Relaxed structures from a DFT study of these cases:
- an inhibitor layer of hexanethiol (bound by HexSH + OH* → C6H13S* + H2O) on amorphous HfO2 with 6.7 OH per nm²
- a full inhibitor layer of hexanethiol (bound by HexSH + OH* → C6H13S* + H2O) on amorphous HfO2 with 6.7 OH per nm²

They can include metastable forms and reference structures, such as a clean host or a free molecule. Learned potentials proposed many of the starting structures, and made any amorphous part.

A slab (C30H74Hf28O58S5), relaxed in r2SCAN+rVV10 with the first 49 atoms held:
195
Lattice="11.0452 0 0 -0.3012 10.8186 0 0 0 35" pbc="T T F"
H 3.936 6.808 6
O 4.147 7.473 6.655
H 0.503 1.544 7.021
H 2.618 3.776 7.005
O 1.034 0.885 7.479
O 1.971 3.436 7.627
H 6.892 8.544 7.691
O 1.544 9.102 7.869
O 9.528 8.735 8.066
Hf 3.057 7.979 8.209
H 4.377 10.627 8.22
O 2.018 6.307 8.3
O 4.565 9.685 8.311
O 6.901 8.257 8.61
Hf -0.088 9.996 8.559
O 10.165 4.413 8.75
Hf 2.333 1.742 8.914
O 4.261 1.958 8.916
Hf 1.026 4.792 8.981
H 6.879 6.044 8.958
O 9.872 0.572 9.287
O 6.962 5.309 9.578
O 7.571 2.533 9.751
Hf 8.725 8.243 9.782
O 1.72 0.124 9.932
Hf 5.617 9.168 10.042
O 1.548 3.061 10.13
Hf 8.717 4.309 10.109
O 3.958 7.954 10.117
Hf 5.618 2.347 10.356
O 9.403 6.454 10.389
O 10.53 9.066 10.431
O 5.564 0.263 10.567
Hf 8.797 1.012 10.78
O 7.66 9.826 10.836
O 0.983 5.385 10.872
O 5.046 4.194 10.951
O 6.887 7.56 10.973
O 9.74 2.813 11.216
Hf 6.206 5.764 11.69
O 1.466 8.172 11.661
Hf 0.733 10.249 11.7
Hf -0.152 6.857 11.828
Hf 0.517 3.438 11.92
O 7.726 4.499 11.956
O 4.279 2.079 12.061
O 6.846 1.814 12.203
Hf 3.387 7.977 12.179
O 5.192 9.052 12.168
O 9.979 0.194 12.253
O 1.013 1.507 12.356
O 4.184 6.154 12.363
O 10.275 5.045 12.611
O 2.802 10.184 12.592
Hf 5.139 0.314 12.687
Hf 7.375 8.692 12.742
Hf 4.038 3.964 12.796
O 9.399 8.117 12.807
O 2.047 4.138 13.171
O 6.801 6.859 13.415
O 6.683 10.436 13.504
Hf 7.402 3.172 13.579
O 5.788 4.371 13.605
O 0.432 9.916 13.719
O 0.391 6.848 13.93
Hf 10.778 1.081 13.99
O -0.034 3.163 14.22
O 8.852 1.792 14.295
O 3.013 8.078 14.287
O 3.804 2.791 14.533
O 4.423 0.127 14.646
Hf 10.256 5.135 14.598
O 8.261 4.729 14.846
Hf 10.128 8.607 14.757
Hf 2.217 10.091 14.767
O 6.466 1.845 14.938
O 7.868 8.692 14.934
Hf 7.884 0.217 15.137
O 1.56 1.23 15.069
Hf 1.923 3.359 15.09
H 4.816 7.035 15.081
Hf 7.465 6.634 15.309
O 9.581 10.527 15.343
O 3.273 5.285 15.359
Hf 1.875 6.827 15.423
O 9.499 6.828 15.621
O 5.385 6.762 15.82
O 0.896 8.629 15.833
O 0.793 5.01 15.86
Hf 4.693 1.708 15.951
H 6.597 3.526 16.602
O 5.651 3.464 16.766
O 3.133 3.098 16.884
Hf 4.49 5.158 16.965
S 3 10.702 17.245
S 6.741 0.424 17.381
H 1.143 0.935 17.375
H 9.134 4.98 17.613
H 5.542 9.012 17.626
H 2.896 3.133 17.83
S 7.001 6.038 17.791
S 2.934 7.108 17.803
C 1.829 0.531 18.121
H 7.925 3.831 18.212
C 6.215 9.627 18.227
C 8.305 4.853 18.313
H 7.194 9.142 18.254
H 0.557 9.451 18.307
H 0.692 7.139 18.645
H 2.165 1.345 18.769
H 1.428 5.536 18.857
H 4.608 2.086 18.976
C 1.594 6.609 18.966
C 0.868 10.272 18.959
H 10.241 0.332 19.087
H 5.996 3.066 19.405
S 4.003 4.42 19.387
C 5.67 9.822 19.629
H 1.614 9.864 19.649
H 4.647 10.209 19.56
C 4.956 2.871 19.659
C 8.781 5.102 19.736
C 10.732 10.803 19.763
H 9.724 4.556 19.875
H 9.021 6.165 19.85
H 5.11 7.756 19.919
H 6.263 10.586 20.145
H 9.762 8.915 20.154
H 0.311 0.861 20.339
C 1.965 6.959 20.397
C 5.688 8.531 20.436
H 2.047 8.045 20.499
H 6.717 8.151 20.488
H 6.815 5.138 20.626
H 2.951 6.543 20.619
H 3.394 0.838 20.695
H 7.636 3.587 20.733
C 10.177 9.758 20.724
C 7.791 4.671 20.809
H 2.672 2.383 21.129
C 4.824 2.379 21.094
H 8.245 10.626 21.113
H -0.042 6.808 21.194
H 5.634 1.664 21.289
H 0.898 5.325 21.296
H -0.04 9.345 21.314
C 3.493 1.697 21.373
C 0.96 6.416 21.405
C 9.122 10.296 21.681
H 4.973 3.217 21.782
C 5.15 8.723 21.848
H 4.096 9.031 21.802
H 9.817 0.369 22.182
C 8.272 5.007 22.212
H 4.721 6.654 22.234
H 8.306 8.37 22.247
H 8.379 6.096 22.304
H 5.687 9.551 22.331
H 1.814 10.339 22.318
H 9.278 4.599 22.364
H 1.208 0.963 22.717
H 6.329 7.156 22.705
C 5.28 7.472 22.705
C 8.713 9.265 22.724
C 3.343 1.207 22.806
C 1.354 6.76 22.836
H 1.428 7.852 22.94
C 2.084 0.373 23.008
H 2.36 6.369 23.032
H 4.218 0.604 23.079
H 6.329 4.842 23.115
H 7.314 3.403 23.274
C 7.35 4.498 23.313
H 9.577 8.955 23.32
H 7.955 9.649 23.409
H 3.333 2.064 23.491
H 10.43 6.601 23.682
H 0.325 5.13 23.779
C 0.391 6.219 23.883
C 4.812 7.678 24.138
H 3.766 7.99 24.169
C 1.614 10.688 24.434
H 0.705 10.093 24.545
H 5.403 8.454 24.633
C 7.788 4.958 24.696
H 4.903 6.763 24.728
H 2.462 10.065 24.732
H 7.785 6.05 24.76
H 8.804 4.621 24.918
H 1.857 0.703 25.139
C 0.805 6.574 25.304
H 0.859 7.658 25.435
H 7.13 4.576 25.478
H 1.792 6.165 25.538
H 0.098 6.185 26.039

A slab (C24H62Hf28O59S4), relaxed in r2SCAN+rVV10 with the first 49 atoms held:
177
Lattice="11.0452 0 0 -0.3012 10.8186 0 0 0 35" pbc="T T F"
H 3.936 6.808 6
O 4.147 7.473 6.655
H 0.503 1.544 7.021
H 2.618 3.776 7.005
O 1.034 0.885 7.479
O 1.971 3.436 7.627
H 6.892 8.544 7.691
O 1.544 9.102 7.869
O 9.528 8.735 8.066
Hf 3.057 7.979 8.209
H 4.377 10.627 8.22
O 2.018 6.307 8.3
O 4.565 9.685 8.311
O 6.901 8.257 8.61
Hf -0.088 9.996 8.559
O 10.165 4.413 8.75
Hf 2.333 1.742 8.914
O 4.261 1.958 8.916
Hf 1.026 4.792 8.981
H 6.879 6.044 8.958
O 9.872 0.572 9.287
O 6.962 5.309 9.578
O 7.571 2.533 9.751
Hf 8.725 8.243 9.782
O 1.72 0.124 9.932
Hf 5.617 9.168 10.042
O 1.548 3.061 10.13
Hf 8.717 4.309 10.109
O 3.958 7.954 10.117
Hf 5.618 2.347 10.356
O 9.403 6.454 10.389
O 10.53 9.066 10.431
O 5.564 0.263 10.567
Hf 8.797 1.012 10.78
O 7.66 9.826 10.836
O 0.983 5.385 10.872
O 5.046 4.194 10.951
O 6.887 7.56 10.973
O 9.74 2.813 11.216
Hf 6.206 5.764 11.69
O 1.466 8.172 11.661
Hf 0.733 10.249 11.7
Hf -0.152 6.857 11.828
Hf 0.517 3.438 11.92
O 7.726 4.499 11.956
O 4.279 2.079 12.061
O 6.846 1.814 12.203
Hf 3.387 7.977 12.179
O 5.192 9.052 12.168
O 9.969 0.187 12.258
O 1.006 1.498 12.354
O 4.179 6.153 12.359
O 10.277 5.035 12.607
O 2.803 10.182 12.594
Hf 5.135 0.318 12.683
Hf 7.377 8.713 12.738
Hf 4.024 3.963 12.796
O 9.396 8.116 12.801
O 2.04 4.14 13.179
O 6.817 6.872 13.4
O 6.662 10.447 13.542
Hf 7.382 3.186 13.592
O 5.776 4.392 13.604
O 0.425 9.891 13.713
O 0.395 6.846 13.914
Hf 10.775 1.07 13.989
O -0.031 3.141 14.243
O 8.838 1.794 14.283
O 3.031 8.06 14.276
O 3.788 2.775 14.52
O 4.421 0.158 14.645
Hf 10.272 5.124 14.59
Hf 10.13 8.609 14.748
Hf 2.226 10.084 14.743
O 8.269 4.739 14.832
O 7.894 8.703 14.918
O 1.57 1.166 15.046
O 6.457 1.921 15.018
Hf 1.927 3.317 15.128
H 4.859 7.448 15.138
Hf 7.876 0.259 15.157
Hf 7.497 6.662 15.277
O 3.289 5.221 15.433
Hf 1.873 6.826 15.429
O 9.573 10.536 15.351
O 9.515 6.827 15.608
O 0.811 5.015 15.846
O 5.449 7.048 15.804
O 0.906 8.597 15.842
Hf 4.633 1.719 15.985
H 6.358 3.64 16.617
O 5.402 3.636 16.749
O 2.888 2.71 16.913
Hf 4.515 5.519 16.93
O 2.99 7.034 17.215
S 3.065 10.451 17.223
H 1.11 0.428 17.362
S 6.754 0.55 17.427
H 9.08 4.911 17.598
H 3.045 7.899 17.649
H 2.931 3.297 17.705
H 5.66 9.118 17.706
S 7.035 6.125 17.778
C 1.85 0.149 18.114
H 7.808 3.872 18.264
C 8.262 4.867 18.319
C 6.263 9.784 18.327
H 7.258 9.344 18.427
H 0.723 9.016 18.49
H 2.11 1.054 18.664
H 4.568 2.506 18.982
H 10.064 10.775 19.042
C 0.993 9.915 19.055
S 3.623 4.738 19.17
H 5.771 3.684 19.471
C 4.75 3.357 19.647
H 4.651 10.475 19.558
C 8.782 5.146 19.723
C 5.618 9.975 19.686
H 9.1 6.192 19.785
H 4.808 7.976 19.761
H 1.758 9.622 19.786
C -0.225 10.481 19.782
H 9.684 4.54 19.869
H 0.375 0.587 20.293
H 9.743 8.679 20.286
H 6.238 10.635 20.302
C 5.423 8.637 20.386
H 6.393 8.131 20.477
H 3.292 1.257 20.605
H 6.835 5.35 20.631
H 7.559 3.757 20.806
C 7.783 4.832 20.827
C 10.189 9.54 20.8
H 8.381 10.686 20.979
H 2.42 2.71 21.071
C 4.566 2.909 21.088
C 3.297 2.098 21.312
H 5.432 2.287 21.353
H -0.079 9.133 21.46
C 9.132 10.243 21.644
H 3.755 9.135 21.655
H 4.589 3.776 21.756
C 4.783 8.762 21.761
H 4.303 6.672 21.896
H 9.905 0.263 22.168
C 8.281 5.212 22.215
H 7.906 8.528 22.153
H 1.681 10.672 22.173
H 8.371 6.303 22.279
H 5.322 9.515 22.35
H 9.294 4.819 22.367
C 4.778 7.441 22.517
H 1.049 1.246 22.677
C 3.175 1.547 22.726
H 5.818 7.121 22.655
C 8.453 9.329 22.654
C 1.948 0.664 22.911
H 4.074 0.965 22.966
H 6.338 4.987 23.104
H 7.394 3.614 23.346
C 7.373 4.71 23.331
H 9.188 8.862 23.316
H 7.742 9.875 23.278
H 3.145 2.374 23.445
H 3.033 7.794 23.752
C 4.085 7.524 23.869
C 1.834 0.077 24.31
H 4.128 6.573 24.403
H 0.648 10.262 24.409
H 4.553 8.283 24.502
H 2.407 10.286 24.549
C 7.76 5.26 24.696
H 7.685 6.35 24.709
H 8.791 4.999 24.948
H 1.765 0.866 25.062
H 7.115 4.871 25.486
